Relaxed structures from a DFT study of these cases:
- interstitial F in Mo3Al (Pm-3n)
- a neutral Al vacancy in Mo3Al (Pm-3n)
- F trapped at a vacancy of Al in Mo3Al (Pm-3n)
- a neutral Mo vacancy in Mo3Al (Pm-3n)
- F trapped at a vacancy of Mo in Mo3Al (Pm-3n)
- F migration by the interstitial mechanism in Mo3Al (Pm-3n)

They can include metastable forms, forms that only their symmetry keeps from distorting, and reference structures, such as a clean host or a free molecule. Many lattices were held, and may come from another functional. Learned potentials proposed many of the starting structures, and made any amorphous part.

A supercell (32 Al, 1 F and 96 Mo atoms), relaxed in r2SCAN:
129
Lattice="9.9002 0 9.9002 0 9.9002 9.9002 -9.9002 -9.9002 0" pbc="T T T"
F -6.577 -6.574 1.627
Mo -3.718 -4.949 2.481
Al -2.484 -2.471 2.476
Mo -1.241 0.002 2.471
Mo 1.227 -0.049 2.458
Al -7.598 -7.599 2.645
Mo -6.186 -4.738 2.607
Mo -4.891 -7.45 3.743
Mo -0.003 -2.476 3.708
Mo -4.948 -2.44 3.731
Mo -0.048 2.494 3.723
Mo -2.47 -3.702 4.947
Mo 2.477 -1.24 4.949
Al 0.007 0.008 4.942
Mo -7.429 -6.178 4.967
Mo -2.468 -6.183 4.958
Al -4.934 -4.947 4.983
Mo -7.415 -3.693 4.96
Mo -2.468 -1.229 4.953
Mo -2.477 1.241 4.952
Mo 2.495 1.227 4.997
Al 0.003 4.962 4.967
Mo -4.944 -7.435 6.192
Mo -4.948 -2.461 6.196
Mo -0.003 -2.469 6.178
Mo 0.001 2.478 6.191
Al -2.478 -7.429 7.423
Mo -3.714 -4.95 7.433
Mo -6.189 -4.946 7.43
Mo -1.247 -4.948 7.41
Mo 1.218 -4.947 7.388
Al -7.428 -2.473 7.428
Al -2.475 -2.476 7.423
Al 2.473 -2.483 7.42
Mo -6.183 -0.008 7.414
Mo -3.701 0.001 7.421
Mo -1.228 -0.004 7.416
Mo 1.241 -0.004 7.426
Mo 3.715 -0.006 7.427
Mo 6.187 -0.004 7.426
Al -2.47 2.472 7.432
Al 2.481 2.48 7.438
Mo -1.238 4.95 7.431
Mo 1.236 4.954 7.436
Mo -0.008 -7.414 8.643
Mo -4.949 -2.484 8.664
Mo 0.002 -2.472 8.651
Mo 4.944 -2.476 8.666
Mo -4.946 2.467 8.667
Mo 0.013 2.476 8.658
Mo 4.952 2.474 8.664
Mo -0.003 7.425 8.664
Mo 2.341 -6.19 9.691
Mo -7.446 1.206 9.842
Mo -2.482 -6.189 9.895
Al -0.034 -4.935 9.895
Mo -2.483 -3.714 9.899
Mo 2.467 -3.717 9.895
Mo -7.436 -1.243 9.893
Mo -2.462 -1.246 9.896
Mo 2.481 -1.24 9.893
Mo 7.42 -1.238 9.9
Al -4.946 -0.034 9.883
Al 0.017 -0.003 9.897
Al 4.949 0.002 9.9
Al 9.884 0.005 9.889
Mo -2.44 1.218 9.895
Mo 2.482 1.239 9.898
Mo 7.415 1.235 9.895
Mo -2.46 3.702 9.9
Mo 2.476 3.714 9.9
Al 4.946 4.945 9.904
Al 0.001 4.951 9.901
Mo -2.475 6.183 9.906
Mo 2.476 6.186 9.899
Mo -0.019 -7.428 11.128
Mo -4.946 -2.482 11.138
Mo -0.009 -2.468 11.131
Mo 4.949 -2.457 11.146
Mo -4.742 2.346 11.136
Mo 0.012 2.477 11.129
Mo 4.95 2.478 11.135
Mo -0.006 7.423 11.136
Mo -1.243 -4.942 12.383
Mo 1.205 -4.894 12.399
Al -2.474 -2.479 12.377
Al 2.453 -2.419 12.375
Mo -6.177 -0.017 12.377
Mo -3.692 -0.009 12.363
Mo -1.224 -0.01 12.372
Mo 1.24 0.016 12.375
Mo 3.719 0.012 12.374
Mo 6.191 0.013 12.374
Al -2.418 2.474 12.395
Al 2.484 2.483 12.366
Al 7.412 2.481 12.369
Mo -1.239 4.958 12.37
Mo 1.239 4.95 12.37
Mo 3.714 4.951 12.373
Mo 6.185 4.95 12.375
Al 2.481 7.412 12.368
Mo -0.001 -2.469 13.616
Mo 0.016 2.474 13.609
Mo 4.951 2.481 13.611
Mo 4.955 7.415 13.615
Al 0.002 0.002 14.849
Mo 2.475 1.241 14.834
Mo 2.475 3.72 14.837
Al 4.949 4.949 14.848
Al -0.003 4.953 14.832
Mo 2.476 6.191 14.837
Al 4.962 9.883 14.847
Mo -2.47 -1.242 14.856
Mo 2.479 -1.225 14.858
Al 4.953 0.016 14.851
Mo -2.469 1.234 14.85
Mo 7.422 3.714 14.855
Mo 7.425 6.187 14.852
Mo -0.006 -2.47 16.093
Mo -0.01 2.48 16.075
Mo 4.957 2.48 16.089
Mo 4.949 7.42 16.088
Mo -1.242 -0.005 17.319
Mo 1.234 -0.002 17.32
Al 2.475 2.454 17.268
Mo 3.703 4.949 17.31
Mo 6.184 4.943 17.325
Al 7.419 7.42 17.331
Al 4.963 4.965 19.786

A supercell (32 Al, 1 F and 96 Mo atoms), relaxed in r2SCAN:
129
Lattice="9.9002 0 9.9002 0 9.9002 9.9002 -9.9002 -9.9002 0" pbc="T T T"
Al -7.584 -7.427 2.175
Mo -6.167 -4.889 2.438
Mo -3.693 -4.943 2.468
Al -2.474 -2.471 2.472
Mo -1.236 -0.004 2.47
Mo 1.244 -0.012 2.481
F -6.775 -7.432 3.724
Mo -4.707 -7.424 3.684
Mo -4.946 -2.471 3.715
Mo -0.002 -2.483 3.715
Mo -0.047 2.472 3.725
Mo -2.46 -6.187 4.94
Al -4.949 -4.942 4.947
Mo -2.47 -3.71 4.945
Mo -7.435 -3.682 4.973
Mo 2.465 -1.274 4.973
Mo -2.481 -1.242 4.95
Al -0.024 -0.013 4.955
Mo -2.481 1.234 4.952
Mo -7.489 -6.075 5.123
Mo 2.406 1.118 5.127
Mo -4.934 -7.428 6.205
Mo -4.953 -2.475 6.188
Mo -0.003 -2.486 6.193
Mo -0.018 2.471 6.201
Al -2.467 -7.428 7.411
Mo -3.708 -4.953 7.425
Mo -1.235 -4.951 7.425
Mo 1.237 -4.954 7.417
Mo -6.192 -4.943 7.435
Al -7.427 -2.472 7.433
Al -2.477 -2.48 7.423
Al 2.473 -2.484 7.432
Mo -6.185 -0.003 7.418
Mo -3.713 -0.005 7.418
Mo -1.243 -0.008 7.431
Mo 3.708 -0.012 7.436
Mo 6.192 -0.003 7.424
Al -2.479 2.472 7.422
Mo -1.242 4.952 7.43
Mo 1.221 -0.016 7.453
Al 2.475 2.473 7.471
Mo 1.222 4.959 7.454
Mo 0.003 -7.428 8.652
Mo -4.949 -2.477 8.662
Mo -0.001 -2.486 8.666
Mo 4.951 -2.479 8.663
Mo -4.944 2.473 8.656
Mo -0.002 2.472 8.672
Mo 4.959 2.472 8.665
Mo -0.001 7.43 8.666
Mo 2.486 -6.176 9.834
Mo -7.415 1.221 9.832
Mo -2.481 -6.189 9.89
Al 0.003 -4.956 9.899
Mo -2.474 -3.72 9.896
Mo 2.478 -3.711 9.897
Mo -7.422 -1.245 9.899
Mo -2.47 -1.245 9.898
Mo 2.478 -1.247 9.907
Mo 7.426 -1.236 9.897
Al -9.897 0 9.899
Al -4.936 -0.003 9.885
Al 0.003 -0.007 9.91
Al 4.953 -0.006 9.902
Mo -2.463 1.229 9.888
Mo 2.481 1.229 9.902
Mo 7.42 1.234 9.892
Mo -2.462 3.716 9.889
Mo 2.48 3.716 9.902
Al -4.936 4.947 9.886
Al 0.004 4.953 9.91
Al 4.952 4.951 9.902
Mo -2.469 6.189 9.898
Mo 2.479 6.192 9.906
Mo -0.063 -7.428 11.123
Mo -4.951 -2.476 11.138
Mo -0.001 -2.479 11.139
Mo 4.95 -2.479 11.138
Mo -4.904 2.473 11.125
Mo 0.024 2.473 11.134
Mo 4.954 2.472 11.138
Mo -0.002 7.425 11.14
Mo -6.168 -0.068 12.337
Al -2.388 2.472 12.338
Mo -1.235 -4.952 12.372
Mo 1.244 -4.942 12.38
Al -2.476 -2.484 12.372
Al 2.47 -2.463 12.378
Mo -3.693 -0.011 12.368
Mo -1.226 -0.015 12.372
Mo 1.245 0.001 12.375
Mo 3.718 -0.001 12.373
Mo 6.192 -0.001 12.373
Al 2.49 2.473 12.367
Al 7.407 2.473 12.376
Mo 1.246 4.944 12.375
Mo 3.717 4.947 12.373
Mo 6.193 4.946 12.373
Mo -1.226 4.96 12.373
Al 2.468 7.408 12.379
Mo -0.001 -2.473 13.616
Mo 0.028 2.472 13.615
Mo 4.951 2.472 13.611
Mo 4.954 7.416 13.614
Mo -2.471 -1.244 14.847
Al 0.004 -0.001 14.848
Al 4.95 0 14.846
Mo -2.459 1.233 14.84
Mo 2.48 1.235 14.841
Mo 2.481 3.711 14.843
Al 0.004 4.945 14.848
Al 4.952 4.945 14.846
Mo 7.42 6.187 14.849
Al 4.951 9.889 14.846
Mo 2.476 -1.223 14.851
Mo 7.42 3.711 14.854
Al 9.879 4.956 14.856
Mo 2.477 6.167 14.85
Mo -0.003 -2.47 16.093
Mo 0.008 2.472 16.082
Mo 4.953 2.473 16.083
Mo 4.946 7.421 16.088
Mo -1.235 -0.004 17.325
Mo 1.237 -0.002 17.317
Al 2.481 2.472 17.289
Mo 3.716 4.949 17.318
Mo 6.187 4.949 17.319
Al 7.423 7.425 17.324

A supercell (31 Al, 1 F and 96 Mo atoms), relaxed in r2SCAN:
128
Lattice="9.9002 0 9.9002 0 9.9002 9.9002 -9.9002 -9.9002 0" pbc="T T T"
Al -7.431 -7.424 2.48
Mo -6.188 -4.947 2.473
Mo -3.715 -4.949 2.474
Al -2.484 -2.475 2.475
Mo -1.263 0 2.497
Mo 1.194 -0.001 2.456
Mo -4.953 -7.425 3.713
Mo -4.953 -2.476 3.712
Mo -0.007 -2.486 3.712
Mo -0.006 2.486 3.713
Mo -7.428 -6.184 4.948
Al -0.004 -4.95 4.947
Al -4.953 -4.95 4.949
Mo -2.478 -3.712 4.949
Mo 2.473 -1.237 4.947
Al 0.006 0 4.931
Mo 2.473 1.236 4.946
Mo -2.479 -6.187 4.951
Mo -7.428 -3.714 4.951
Mo -2.479 -1.239 4.954
Al 4.946 0 4.952
Mo -2.478 1.237 4.952
Mo -4.949 -7.424 6.186
Mo -4.955 -2.476 6.187
Mo -0.003 -2.473 6.188
Mo -0.002 2.473 6.188
Al -2.473 -7.429 7.425
Mo -6.187 -4.956 7.423
Mo -3.713 -4.954 7.424
Mo -1.236 -4.948 7.424
Mo 1.238 -4.94 7.422
Al -7.429 -2.483 7.429
Al -2.474 -2.476 7.425
Al 2.473 -2.469 7.423
Mo -6.194 -0.001 7.419
Mo -3.715 0 7.432
Mo -1.236 0 7.418
Mo 1.237 -0.001 7.425
Mo 3.719 0 7.428
Mo 6.204 -0.001 7.417
Al -2.474 2.476 7.424
Al 2.477 2.468 7.423
Mo -1.234 4.95 7.425
Mo 1.238 4.937 7.422
Mo -0.009 -7.429 8.67
Mo -4.946 -2.479 8.66
Mo -0.001 -2.473 8.664
Mo 4.955 -2.47 8.663
Mo -4.945 2.479 8.66
Mo 0 2.473 8.664
Mo 4.957 2.469 8.664
Mo -0.008 7.425 8.669
Mo -2.481 -6.191 9.901
Mo 2.497 -6.161 9.9
Al 0.001 -4.961 9.894
Al 4.955 -4.944 9.899
Mo -2.473 -3.716 9.898
Mo 2.473 -3.695 9.899
Mo -7.397 -1.31 9.896
Mo -2.486 -1.237 9.9
Mo 2.481 -1.232 9.9
Mo 7.48 -1.227 9.904
Al -4.978 0 9.903
Al -0.008 0 9.899
Al 4.998 0 9.898
Mo -2.487 1.237 9.901
Mo 2.481 1.231 9.901
Mo 7.481 1.226 9.903
Mo -7.396 1.309 9.895
Mo -2.473 3.715 9.899
Mo 2.473 3.694 9.899
Al 4.956 4.943 9.899
Al 0.001 4.961 9.893
Mo -2.482 6.19 9.9
Mo 2.497 6.16 9.899
F -9.075 0.001 10.231
Mo -0.019 -7.388 11.14
Mo -4.955 -2.478 11.134
Mo 0 -2.473 11.137
Mo 4.949 -2.471 11.136
Mo -4.953 2.478 11.134
Mo -0.002 2.473 11.137
Mo 4.949 2.472 11.137
Mo -0.02 7.389 11.141
Mo -1.236 -4.954 12.37
Mo 1.238 -4.943 12.376
Al -2.476 -2.476 12.375
Al 2.473 -2.471 12.38
Mo -6.199 -0.001 12.389
Mo -3.716 0.001 12.374
Mo -1.238 0.002 12.378
Mo 1.232 -0.001 12.38
Mo 3.711 0 12.367
Mo 6.179 0 12.389
Al -2.476 2.478 12.375
Al 2.473 2.471 12.38
Al 7.417 2.475 12.375
Mo 1.238 4.942 12.377
Mo 3.713 4.946 12.372
Mo 6.186 4.948 12.375
Mo -1.237 4.954 12.37
Al 2.468 7.42 12.38
Mo -0.004 -2.471 13.616
Mo -0.005 2.471 13.616
Mo 4.948 2.475 13.614
Mo 4.946 7.426 13.614
Mo -2.482 -1.237 14.849
Mo -2.48 1.238 14.846
Mo 7.421 3.713 14.85
Al 4.948 4.95 14.849
Al 9.896 4.95 14.848
Mo 2.472 6.184 14.848
Mo 2.466 -1.237 14.857
Al -0.017 0 14.873
Al 4.941 0 14.854
Mo 2.467 1.237 14.857
Mo 2.472 3.713 14.853
Mo 7.422 6.187 14.852
Mo -0.002 -2.489 16.094
Mo -0.001 2.489 16.094
Mo 4.945 2.477 16.087
Mo 4.951 7.424 16.086
Mo 1.239 -0.002 17.29
Al 2.471 2.481 17.329
Mo 3.713 4.956 17.323
Mo 6.187 4.952 17.324
Al 7.426 7.429 17.326
Mo -1.211 0.001 17.376

A supercell (31 Al, 1 F and 96 Mo atoms), relaxed in r2SCAN:
128
Lattice="9.9002 0 9.9002 0 9.9002 9.9002 -9.9002 -9.9002 0" pbc="T T T"
Al -7.426 -7.425 2.477
Mo -6.188 -4.95 2.474
Mo -3.717 -4.95 2.476
Al -2.476 -2.476 2.474
Mo -1.27 0.014 2.495
Mo 1.237 0.017 2.49
Mo -4.951 -7.424 3.715
Mo -4.951 -2.474 3.712
Mo -0.004 -2.496 3.711
Mo 0.002 2.481 3.713
Mo -7.425 -6.183 4.95
Al -4.951 -4.949 4.949
Mo -7.427 -3.712 4.949
Mo -2.476 -3.714 4.949
Al 0.006 -0.004 4.924
Mo -2.473 1.236 4.948
Mo -2.478 -6.188 4.954
Al -0.002 -4.954 4.951
Mo -2.477 -1.239 4.952
Mo 2.477 -1.234 4.951
Al 4.951 0.002 4.954
Mo 2.479 1.242 4.957
Mo -4.947 -7.423 6.188
Mo -4.951 -2.475 6.184
Mo 0.001 -2.473 6.191
Mo 0 2.471 6.188
Al -2.47 -7.43 7.43
Mo -3.712 -4.954 7.423
Mo -1.236 -4.951 7.424
Mo -6.186 -4.95 7.423
Mo 1.237 -4.946 7.423
Al -7.424 -2.475 7.425
Al -2.471 -2.476 7.425
Al 2.477 -2.472 7.425
Mo -6.188 -0.003 7.418
Mo -3.712 0 7.429
Mo -1.234 0 7.417
Mo 1.238 0.001 7.421
Mo 3.718 0.003 7.429
Mo 6.199 -0.001 7.417
Al -2.476 2.475 7.425
Al 2.476 2.475 7.429
Mo 1.238 4.948 7.423
Mo -1.236 4.952 7.427
Mo -0.012 7.402 8.63
Mo 0.002 -7.473 8.682
Mo -4.943 -2.478 8.657
Mo 0.001 -2.478 8.665
Mo 4.953 -2.472 8.664
Mo -4.952 2.472 8.664
Mo -0.001 2.482 8.666
Mo 4.953 2.475 8.665
Mo -2.483 -6.199 9.9
Mo 2.489 -6.179 9.902
Al -4.946 -4.95 9.898
Al -0.001 -4.978 9.893
Al 4.953 -4.947 9.898
Mo -2.472 -3.717 9.898
Mo 2.469 -3.71 9.899
Mo -7.412 -1.237 9.883
Mo -2.48 -1.238 9.9
Mo 2.476 -1.234 9.9
Mo 7.419 -1.238 9.892
Al -4.977 -0.005 9.904
Al -0.004 0.004 9.896
Al 4.977 0.008 9.899
Mo -2.483 1.234 9.9
Mo 2.477 1.235 9.902
Mo 7.472 1.218 9.903
Mo -7.405 1.269 9.887
Mo -2.471 3.712 9.901
Mo 2.474 3.71 9.9
Al 0.004 4.975 9.906
Mo -2.482 6.187 9.902
Mo 2.495 6.19 9.896
F 0.474 9.43 10.374
Mo -0.007 -7.418 11.138
Mo -4.951 -2.477 11.133
Mo -0.001 -2.476 11.134
Mo 4.949 -2.474 11.137
Mo -4.949 2.477 11.139
Mo -0.002 2.479 11.138
Mo 4.944 2.478 11.137
Mo -0.018 7.413 11.137
Mo -1.236 -4.954 12.371
Mo 1.237 -4.95 12.374
Al -2.475 -2.477 12.373
Al 2.475 -2.475 12.375
Mo -6.189 0.004 12.397
Mo -3.71 -0.001 12.374
Mo -1.235 -0.001 12.378
Mo 1.234 0 12.378
Mo 3.71 0.002 12.369
Mo 6.179 -0.001 12.389
Al -2.476 2.472 12.377
Al 2.471 2.475 12.377
Al 7.419 2.478 12.373
Mo -1.243 4.944 12.377
Mo 1.233 4.951 12.379
Mo 3.713 4.95 12.373
Mo 6.187 4.951 12.375
Al 2.479 7.422 12.379
Mo -0.002 -2.47 13.611
Mo -0.003 2.472 13.618
Mo 4.949 2.475 13.613
Mo 4.95 7.428 13.614
Mo -2.478 -1.237 14.845
Mo 2.474 3.713 14.85
Mo 7.422 3.713 14.849
Al 9.898 4.947 14.847
Al 4.948 4.951 14.848
Mo 7.424 6.186 14.849
Mo 2.472 -1.237 14.85
Al -0.009 0.001 14.879
Al 4.946 0.002 14.853
Mo -2.475 1.236 14.853
Mo 2.47 1.236 14.853
Mo 2.474 6.187 14.85
Mo 0 -2.49 16.08
Mo 0 2.483 16.1
Mo 4.947 2.478 16.087
Mo 4.948 7.425 16.087
Mo 1.237 0.006 17.322
Al 2.474 2.481 17.323
Mo 3.713 4.952 17.324
Mo 6.187 4.951 17.323
Al 7.422 7.426 17.319
Mo -1.219 -0.002 17.373

A supercell (32 Al, 1 F and 95 Mo atoms), relaxed in r2SCAN:
128
Lattice="9.9002 0 9.9002 0 9.9002 9.9002 -9.9002 -9.9002 0" pbc="T T T"
Al -4.957 -4.956 0.002
F -8.102 -9.022 2.031
Al -7.417 -7.354 2.535
Mo -6.19 -4.93 2.478
Mo -3.716 -4.949 2.477
Al -2.476 -2.462 2.473
Mo -1.163 0.01 2.463
Mo -4.967 -7.424 3.716
Mo -4.942 -2.468 3.712
Mo -0.034 -2.5 3.709
Mo -0.065 2.544 3.726
Mo -7.426 -3.715 4.946
Mo -2.478 -3.711 4.948
Al -4.931 0.001 4.942
Al 0.056 0.014 4.886
Mo -7.437 -6.191 4.961
Mo -2.477 -6.184 4.951
Al -4.956 -4.952 4.953
Al -0.002 -4.947 4.95
Mo -2.45 -1.233 4.956
Mo 2.505 -1.234 4.989
Mo -2.458 1.237 4.961
Mo 2.528 1.23 5.062
Mo -4.946 -7.426 6.195
Mo -4.945 -2.474 6.184
Mo 0.002 -2.458 6.184
Mo -0.001 2.47 6.192
Al -2.475 -7.423 7.425
Mo -6.188 -4.948 7.429
Mo -3.713 -4.948 7.424
Mo -1.24 -4.949 7.425
Mo 1.234 -4.946 7.423
Al -7.425 -2.477 7.407
Al -2.469 -2.474 7.424
Al 2.475 -2.472 7.429
Mo -6.181 0.004 7.414
Mo -3.709 0 7.423
Mo -1.229 0.003 7.41
Mo 1.236 0 7.433
Mo 3.717 0.002 7.446
Mo 6.188 -0.001 7.429
Al -2.479 2.477 7.429
Mo -1.24 4.951 7.427
Mo 1.235 4.952 7.431
Al 2.473 2.484 7.453
Mo -0.005 -7.428 8.669
Mo -4.944 -2.479 8.657
Mo 0.001 -2.473 8.661
Mo 4.95 -2.477 8.666
Mo -4.964 2.464 8.664
Mo -0.005 2.477 8.666
Mo 4.953 2.471 8.666
Mo -0.003 7.425 8.656
Mo -7.394 -1.289 9.832
Mo -7.396 1.213 9.83
Mo -2.469 -6.187 9.908
Mo 2.465 -6.205 9.907
Al 0.001 -4.939 9.899
Mo -2.476 -3.712 9.901
Mo 2.478 -3.718 9.903
Mo -2.485 -1.237 9.906
Mo 2.475 -1.241 9.907
Mo 7.431 -1.238 9.89
Al -4.948 -0.006 9.907
Al -0.005 0.002 9.898
Al 4.96 -0.004 9.913
Mo -2.482 1.237 9.906
Mo 2.476 1.232 9.91
Mo 7.425 1.232 9.889
Mo -2.482 3.711 9.902
Mo 2.473 3.709 9.904
Al -0.006 4.948 9.903
Al 4.952 4.945 9.9
Mo -2.482 6.185 9.902
Mo 2.471 6.172 9.898
Al 0 9.881 9.899
Mo -0.084 -7.367 11.136
Mo -4.976 -2.478 11.138
Mo -0.005 -2.467 11.139
Mo 4.953 -2.472 11.139
Mo -4.965 2.478 11.148
Mo -0.006 2.472 11.14
Mo 4.953 2.469 11.14
Mo -0.032 7.407 11.132
Mo -1.244 -4.936 12.374
Mo 1.235 -4.935 12.381
Al -2.497 -2.469 12.375
Al 2.475 -2.462 12.376
Mo -6.211 -0.103 12.382
Mo -3.741 -0.001 12.382
Mo -1.238 -0.001 12.376
Mo 1.239 0.003 12.376
Mo 3.718 0.003 12.377
Mo 6.242 -0.002 12.375
Al -2.484 2.474 12.379
Al 2.478 2.48 12.377
Al 7.407 2.465 12.379
Mo -1.24 4.947 12.376
Mo 1.232 4.946 12.376
Mo 3.703 4.967 12.374
Mo 6.182 4.951 12.377
Al 2.404 7.452 12.37
Mo -0.005 -2.467 13.61
Mo -0.001 2.477 13.614
Mo 4.954 2.471 13.616
Mo 4.923 7.427 13.611
Mo -2.48 -1.236 14.843
Mo 2.478 -1.235 14.847
Al -4.944 -0.002 14.848
Al -0.002 0.004 14.85
Mo -2.479 1.239 14.847
Mo 2.479 1.236 14.844
Mo 7.417 3.716 14.848
Mo 2.473 6.19 14.844
Mo 7.42 6.19 14.849
Mo 2.472 3.718 14.85
Al 4.944 4.952 14.852
Al 9.895 4.964 14.858
Mo -0.004 -2.473 16.084
Mo -0.004 2.478 16.091
Mo 4.952 2.475 16.088
Mo 4.949 7.426 16.091
Mo -1.234 0 17.326
Mo 1.242 -0.001 17.319
Al 2.47 2.481 17.308
Mo 6.184 4.949 17.328
Mo 3.709 4.95 17.327
Al 7.422 7.424 17.323

A supercell (32 Al, 1 F and 95 Mo atoms), relaxed in r2SCAN:
128
Lattice="9.9002 0 9.9002 0 9.9002 9.9002 -9.9002 -9.9002 0" pbc="T T T"
Al -7.383 -7.366 2.477
Mo -3.713 -4.953 2.476
Mo -6.186 -4.931 2.476
Al -2.479 -2.467 2.474
Mo -1.185 -0.004 2.477
F 1.315 1.094 2.465
Mo -4.961 -7.423 3.712
Mo -4.945 -2.471 3.713
Mo -0.038 -2.502 3.712
Mo -0.061 2.516 3.744
Mo -2.479 -6.187 4.949
Al -0.003 -4.951 4.949
Mo -7.427 -3.72 4.948
Mo -2.479 -3.715 4.948
Al -4.939 -0.003 4.941
Al 0.031 -0.017 4.943
Mo -7.429 -6.204 4.951
Al -4.955 -4.952 4.953
Mo -2.463 -1.237 4.964
Mo 2.501 -1.23 4.997
Mo -2.464 1.231 4.964
Al -0.004 4.948 4.953
Mo 2.539 1.228 5.075
Mo -4.952 -7.428 6.194
Mo -4.949 -2.476 6.186
Mo -0.002 -2.472 6.191
Mo 0.002 2.466 6.194
Al -2.475 -7.427 7.422
Mo -3.716 -4.952 7.425
Mo -1.241 -4.951 7.424
Mo -6.19 -4.949 7.43
Mo 1.235 -4.949 7.424
Al -7.427 -2.477 7.419
Al -2.477 -2.478 7.429
Al 2.473 -2.475 7.431
Mo -6.185 0 7.407
Mo -3.713 -0.002 7.424
Mo -1.233 -0.001 7.424
Mo 3.716 0 7.445
Mo 6.189 -0.001 7.428
Al -2.475 2.475 7.43
Mo -1.239 4.949 7.427
Mo 1.235 4.951 7.427
Mo 1.236 -0.004 7.451
Al 2.474 2.484 7.458
Mo 0.002 -7.435 8.657
Mo -4.952 -2.476 8.661
Mo -0.003 -2.477 8.665
Mo 4.951 -2.477 8.666
Mo -4.952 2.47 8.658
Mo -0.005 2.474 8.672
Mo 4.955 2.471 8.665
Mo -0.001 7.426 8.659
Mo -7.365 1.228 9.777
Mo -2.477 -6.188 9.901
Mo 2.471 -6.203 9.899
Al -0.005 -4.952 9.898
Al 4.945 -4.953 9.899
Mo -2.482 -3.714 9.901
Mo 2.473 -3.72 9.903
Mo -7.401 -1.232 9.851
Mo -2.486 -1.24 9.909
Mo 2.476 -1.243 9.908
Mo 7.438 -1.237 9.889
Al -4.946 -0.006 9.909
Al -0.007 -0.003 9.909
Al 4.963 -0.003 9.91
Mo -2.484 1.235 9.909
Mo 2.477 1.233 9.915
Mo 7.436 1.231 9.889
Mo -2.48 3.712 9.903
Mo 2.472 3.714 9.906
Al -0.003 4.948 9.902
Al 4.944 4.948 9.902
Mo -2.479 6.186 9.901
Mo 2.469 6.191 9.909
Al 0.029 9.881 9.908
Mo -0.06 -7.383 11.108
Mo -4.982 -2.48 11.138
Mo -0.01 -2.479 11.141
Mo 4.953 -2.472 11.138
Mo -4.963 2.477 11.14
Mo -0.004 2.472 11.141
Mo 4.961 2.468 11.139
Mo -0.038 7.398 11.138
Mo -1.243 -4.953 12.375
Mo 1.238 -4.948 12.376
Al -2.501 -2.473 12.376
Al 2.471 -2.469 12.376
Mo -6.259 -0.037 12.379
Mo -3.774 -0.003 12.376
Mo -1.248 -0.003 12.376
Mo 1.235 0 12.376
Mo 3.715 -0.004 12.375
Mo 6.238 -0.003 12.376
Al -2.487 2.466 12.377
Al 2.484 2.481 12.376
Al 7.423 2.461 12.375
Mo -1.24 4.943 12.375
Mo 6.182 4.944 12.376
Mo 1.234 4.951 12.375
Mo 3.7 4.973 12.375
Al 2.409 7.479 12.374
Mo -0.009 -2.479 13.61
Mo -0.002 2.472 13.61
Mo 4.963 2.469 13.613
Mo 4.92 7.42 13.614
Mo -2.484 -1.239 14.842
Mo 2.475 -1.243 14.844
Al -4.943 -0.006 14.844
Al -0.006 -0.003 14.843
Mo -2.481 1.235 14.844
Mo 2.476 1.233 14.837
Mo 2.471 3.716 14.845
Mo 7.423 3.714 14.85
Al 4.944 4.948 14.849
Mo 2.469 6.192 14.841
Mo 7.419 6.186 14.85
Mo -0.004 -2.478 16.086
Mo -0.005 2.475 16.08
Mo 4.955 2.472 16.087
Mo 4.948 7.423 16.091
Mo -1.233 -0.003 17.326
Mo 1.236 -0.005 17.302
Al 2.474 2.484 17.293
Mo 6.186 4.948 17.326
Mo 3.711 4.953 17.322
Al 7.423 7.422 17.323
